Relaxed surfaces of CuGaO2 (R-3m)

Miller indices refer to the conventional cell with roughly a = 3.0 Å, c = 17.2 Å. A slab's termination, or an adsorbate's site, needn't be the most stable one. Unless it was free, the lattice is the bulk crystal's, which may come from another functional.

A (01-15) slab with OH added as an adsorbate (8 Cu, 8 Ga, 1 H and 17 O atoms, net moment 1 μB), relaxed in r2SCAN with the first 9 atoms held:
34
Lattice="5.9319 0 0 1.483 7.1416 0 0 0 22.3638" pbc="T T F"
Cu 1.516 6.863 6.476
O 5.926 4.081 6.748
O 2.952 4.172 6.745
O 2.959 1.631 6.899
O 5.926 1.556 6.881
Ga 1.502 2.923 6.98
Ga 4.414 2.922 6.975
Cu 5.937 5.537 7.874
Cu 2.964 5.572 7.906
Ga 2.959 1.222 8.817
Ga 5.932 1.262 8.917
O 1.466 2.562 8.897
O 4.454 2.557 8.894
O 5.932 7.07 8.948
O 2.964 7.082 8.989
Cu 1.477 4.065 9.93
Cu 4.449 4.058 9.93
O 2.971 1.043 10.876
O 5.921 1.06 10.922
O 1.479 5.575 10.949
O 4.455 5.562 10.954
Ga 2.969 6.909 11.049
Ga 5.927 6.869 10.95
Cu 3.008 2.499 12.018
Cu 5.871 2.537 12.066
Ga 1.513 5.206 12.866
Ga 4.417 5.202 12.875
O 5.935 6.595 12.924
O 2.969 6.505 12.957
O 2.955 3.97 13.1
O 5.932 4.078 13.067
Cu 4.405 1.07 13.798
H 3.603 2.951 14.766
O 4.3 2.323 15.001

A (01-15) slab with O added as an adsorbate (8 Cu, 8 Ga and 17 O atoms), relaxed in r2SCAN with the first 9 atoms held:
33
Lattice="5.9319 0 0 1.483 7.1416 0 0 0 22.3638" pbc="T T F"
Cu 1.516 6.863 6.476
O 5.926 4.081 6.748
O 2.952 4.172 6.745
O 2.959 1.631 6.899
O 5.926 1.556 6.881
Ga 1.502 2.923 6.98
Ga 4.414 2.922 6.975
Cu 5.937 5.537 7.874
Cu 2.964 5.572 7.906
Ga 2.95 1.214 8.804
Ga 5.945 1.265 8.898
O 1.459 2.601 8.891
O 4.46 2.583 8.902
O 2.961 7.048 8.99
O 5.941 7.065 8.956
Cu 1.398 4.094 9.995
Cu 4.515 4.073 10.002
O 2.913 1.056 10.785
O 5.977 1.055 10.858
Ga 5.931 6.976 10.973
O 1.419 5.591 11.116
O 4.551 5.581 11.106
Ga 2.979 6.868 11.105
Cu 2.799 2.738 11.634
Cu 5.996 2.533 11.957
O 4.472 0.335 12.94
Ga 1.557 5.097 13.024
Ga 4.49 5.107 13.005
O 3.001 6.361 13.03
O 6.008 3.905 13.143
O 3.088 3.784 13.255
Cu 3.874 2 13.539
O 5.954 6.239 13.749

A (01-15) slab with O added as an adsorbate (8 Cu, 8 Ga and 17 O atoms), relaxed in r2SCAN with the first 9 atoms held:
33
Lattice="5.9319 0 0 1.483 7.1416 0 0 0 22.3638" pbc="T T F"
Cu 1.516 6.863 6.476
O 5.926 4.081 6.748
O 2.952 4.172 6.745
O 2.959 1.631 6.899
O 5.926 1.556 6.881
Ga 1.502 2.923 6.98
Ga 4.414 2.922 6.975
Cu 5.937 5.537 7.874
Cu 2.964 5.572 7.906
Ga 2.954 1.229 8.82
Ga 5.939 1.257 8.914
O 1.465 2.581 8.903
O 4.457 2.559 8.893
O 2.972 7.075 8.976
O 5.925 7.074 8.967
Cu 4.47 4.105 9.866
Cu 1.441 4.074 9.97
O 2.925 1.054 10.879
O 5.976 1.05 10.899
O 4.474 5.543 10.992
O 1.441 5.604 10.991
Ga 5.91 6.888 10.961
Ga 2.978 6.87 11.059
Cu 2.732 2.58 12.011
Cu 6.18 2.578 12.005
O 4.465 2.497 12.593
Ga 4.426 5.028 12.895
Ga 1.506 5.325 12.957
O 2.998 6.53 12.965
O 6.091 4.035 13.093
O 2.822 4.033 13.152
O 5.839 6.39 13.151
Cu 4.394 0.999 13.484

A (01-15) slab with O added as an adsorbate (8 Cu, 8 Ga and 17 O atoms), relaxed in r2SCAN with the first 9 atoms held:
33
Lattice="5.9319 0 0 1.483 7.1416 0 0 0 22.3638" pbc="T T F"
Cu 1.516 6.863 6.476
O 5.926 4.081 6.748
O 2.952 4.172 6.745
O 2.959 1.631 6.899
O 5.926 1.556 6.881
Ga 1.502 2.923 6.98
Ga 4.414 2.922 6.975
Cu 5.937 5.537 7.874
Cu 2.964 5.572 7.906
Ga 2.938 1.242 8.827
Ga 5.953 1.256 8.886
O 1.462 2.601 8.903
O 4.459 2.577 8.909
O 5.918 7.077 8.942
O 2.975 7.06 8.961
Cu 1.41 4.06 10.04
Cu 4.508 4.096 9.956
O 5.997 0.999 10.827
O 2.884 1.037 10.85
Ga 5.917 6.91 10.885
O 1.41 5.594 11.087
O 4.518 5.558 11.096
Ga 2.974 6.815 11.116
Cu 6.107 2.477 11.918
Cu 2.787 2.501 12.054
O 4.475 2.07 12.688
O 6.059 3.929 12.907
O 2.977 6.469 13.026
Ga 4.458 5.04 13.055
Ga 1.492 5.209 13.094
O 2.898 3.953 13.179
Cu 4.426 0.506 13.419
O 5.85 5.991 14.005

A (01-15) slab with O added as an adsorbate (8 Cu, 8 Ga and 17 O atoms, net moment 2 μB), relaxed in r2SCAN with the first 9 atoms held:
33
Lattice="5.9319 0 0 1.483 7.1416 0 0 0 22.3638" pbc="T T F"
Cu 1.516 6.863 6.476
O 5.926 4.081 6.748
O 2.952 4.172 6.745
O 2.959 1.631 6.899
O 5.926 1.556 6.881
Ga 1.502 2.923 6.98
Ga 4.414 2.922 6.975
Cu 5.937 5.537 7.874
Cu 2.964 5.572 7.906
Ga 2.958 1.222 8.816
Ga 5.932 1.262 8.916
O 1.467 2.562 8.898
O 4.455 2.557 8.895
O 5.93 7.07 8.948
O 2.963 7.08 8.992
Cu 1.468 4.066 9.931
Cu 4.452 4.06 9.93
O 2.97 1.04 10.881
O 5.921 1.061 10.921
Ga 5.922 6.868 10.947
O 1.469 5.579 10.952
O 4.455 5.563 10.962
Ga 2.966 6.906 11.05
Cu 2.998 2.491 12.021
Cu 5.897 2.563 12.032
Ga 1.512 5.202 12.868
Ga 4.405 5.182 12.882
O 5.927 6.604 12.938
O 2.964 6.498 12.964
O 2.949 3.966 13.061
O 5.935 4.08 13.07
Cu 4.446 1.074 13.793
O 4.478 2.389 14.838

A (01-15) slab with O2H added as an adsorbate (8 Cu, 8 Ga, 1 H and 18 O atoms, net moment 1 μB), relaxed in r2SCAN with the first 9 atoms held:
35
Lattice="5.9319 0 0 1.483 7.1416 0 0 0 22.3638" pbc="T T F"
Cu 1.516 6.863 6.476
O 5.926 4.081 6.748
O 2.952 4.172 6.745
O 2.959 1.631 6.899
O 5.926 1.556 6.881
Ga 1.502 2.923 6.98
Ga 4.414 2.922 6.975
Cu 5.937 5.537 7.874
Cu 2.964 5.572 7.906
Ga 2.96 1.224 8.815
Ga 5.933 1.261 8.914
O 1.468 2.564 8.898
O 4.454 2.558 8.894
O 2.97 7.08 8.995
O 5.93 7.071 8.95
Cu 1.465 4.066 9.94
Cu 4.461 4.059 9.936
O 2.969 1.048 10.886
O 5.921 1.067 10.914
O 1.47 5.584 10.958
O 4.461 5.56 10.971
Ga 2.97 6.913 11.05
Ga 5.923 6.879 10.957
Cu 3.008 2.5 12.028
Cu 5.897 2.592 11.991
Ga 1.52 5.233 12.87
Ga 4.415 5.202 12.891
O 5.917 6.604 12.941
O 2.969 6.52 12.965
O 2.953 3.984 13.066
O 5.956 4.071 13.129
Cu 4.361 1.106 13.798
H 6.145 3.013 14.66
O 4.412 2.439 14.975
O 5.802 2.283 15.226

A (01-15) slab with O2H added as an adsorbate (8 Cu, 8 Ga, 1 H and 18 O atoms, net moment 1 μB), relaxed in r2SCAN with the first 9 atoms held:
35
Lattice="5.9319 0 0 1.483 7.1416 0 0 0 22.3638" pbc="T T F"
Cu 1.516 6.863 6.476
O 5.926 4.081 6.748
O 2.952 4.172 6.745
O 2.959 1.631 6.899
O 5.926 1.556 6.881
Ga 1.502 2.923 6.98
Ga 4.414 2.922 6.975
Cu 5.937 5.537 7.874
Cu 2.964 5.572 7.906
Ga 2.96 1.224 8.817
Ga 5.933 1.262 8.912
O 1.465 2.563 8.898
O 4.456 2.559 8.895
O 2.966 7.082 8.992
O 5.933 7.069 8.952
Cu 1.479 4.067 9.934
Cu 4.448 4.061 9.938
O 2.972 1.053 10.875
O 5.921 1.063 10.924
O 1.48 5.582 10.953
O 4.455 5.565 10.973
Ga 2.973 6.916 11.048
Ga 5.923 6.878 10.956
Cu 3.002 2.541 11.973
Cu 5.877 2.558 12.039
Ga 1.507 5.223 12.864
Ga 4.416 5.208 12.893
O 5.942 6.611 12.939
O 2.968 6.507 12.964
O 2.943 3.965 13.135
O 5.936 4.084 13.068
Cu 4.597 1.093 13.817
H 2.874 2.973 14.639
O 4.61 2.419 15.002
O 3.219 2.278 15.255

A (01-15) slab with O2H added as an adsorbate (8 Cu, 8 Ga, 1 H and 18 O atoms, net moment 1 μB), relaxed in r2SCAN with the first 9 atoms held:
35
Lattice="5.9319 0 0 1.483 7.1416 0 0 0 22.3638" pbc="T T F"
Cu 1.516 6.863 6.476
O 5.926 4.081 6.748
O 2.952 4.172 6.745
O 2.959 1.631 6.899
O 5.926 1.556 6.881
Ga 1.502 2.923 6.98
Ga 4.414 2.922 6.975
Cu 5.937 5.537 7.874
Cu 2.964 5.572 7.906
Ga 2.96 1.224 8.817
Ga 5.933 1.261 8.912
O 1.465 2.563 8.898
O 4.456 2.559 8.895
O 2.967 7.082 8.991
O 5.932 7.07 8.951
Cu 1.478 4.069 9.932
Cu 4.447 4.061 9.937
O 2.971 1.052 10.877
O 5.921 1.063 10.922
O 1.478 5.582 10.951
O 4.454 5.564 10.972
Ga 2.972 6.915 11.049
Ga 5.922 6.877 10.959
Cu 2.999 2.534 11.985
Cu 5.879 2.554 12.041
Ga 1.507 5.218 12.861
Ga 4.411 5.202 12.891
O 5.943 6.614 12.939
O 2.967 6.507 12.961
O 2.94 3.965 13.135
O 5.934 4.083 13.065
Cu 4.607 1.099 13.809
H 2.855 2.916 14.811
O 4.639 2.42 15.005
O 3.275 2.215 15.359

A (01-15) slab with O2H added as an adsorbate (8 Cu, 8 Ga, 1 H and 18 O atoms, net moment 1 μB), relaxed in r2SCAN with the first 9 atoms held:
35
Lattice="5.9319 0 0 1.483 7.1416 0 0 0 22.3638" pbc="T T F"
Cu 1.516 6.863 6.476
O 5.926 4.081 6.748
O 2.952 4.172 6.745
O 2.959 1.631 6.899
O 5.926 1.556 6.881
Ga 1.502 2.923 6.98
Ga 4.414 2.922 6.975
Cu 5.937 5.537 7.874
Cu 2.964 5.572 7.906
Ga 2.959 1.226 8.816
Ga 5.934 1.266 8.913
O 1.467 2.564 8.898
O 4.454 2.559 8.894
O 2.965 7.079 8.997
O 5.934 7.07 8.954
Cu 1.473 4.061 9.948
Cu 4.453 4.057 9.944
O 2.968 1.051 10.88
O 5.922 1.069 10.922
Ga 5.927 6.891 10.949
O 1.475 5.576 10.975
O 4.459 5.569 10.974
Ga 2.967 6.92 11.046
Cu 3.01 2.525 11.996
Cu 5.885 2.584 12.026
Ga 1.503 5.218 12.878
Ga 4.435 5.233 12.879
O 5.939 6.62 12.941
O 2.966 6.493 12.972
O 5.93 4.082 13.124
O 2.97 3.954 13.161
Cu 4.475 1.057 13.877
H 3.248 3.396 14.542
O 4.42 2.105 15.324
O 3.589 3.155 15.485

A (01-15) slab (8 Cu, 8 Ga and 16 O atoms), relaxed in r2SCAN with the first 9 atoms held:
32
Lattice="5.9319 0 0 1.483 7.1416 0 0 0 22.3638" pbc="T T F"
Cu 1.516 6.863 6.476
O 5.926 4.081 6.748
O 2.952 4.172 6.745
O 2.959 1.631 6.899
O 5.926 1.556 6.881
Ga 1.502 2.923 6.98
Ga 4.414 2.922 6.975
Cu 5.937 5.537 7.874
Cu 2.964 5.572 7.906
Ga 2.958 1.221 8.815
Ga 5.932 1.26 8.91
O 1.466 2.564 8.898
O 4.455 2.558 8.894
O 2.963 7.078 8.994
O 5.93 7.066 8.956
Cu 1.47 4.063 9.943
Cu 4.454 4.066 9.928
O 2.963 1.053 10.876
O 5.926 1.062 10.914
O 1.469 5.572 10.976
O 4.458 5.566 10.971
Ga 5.925 6.869 10.96
Ga 2.967 6.909 11.056
Cu 2.963 2.56 11.961
Cu 5.918 2.59 11.997
Ga 1.509 5.207 12.895
Ga 4.423 5.206 12.89
O 2.965 6.499 12.971
O 5.93 6.572 12.989
O 2.972 3.958 13.124
O 5.93 4.048 13.121
Cu 4.404 1.265 13.393
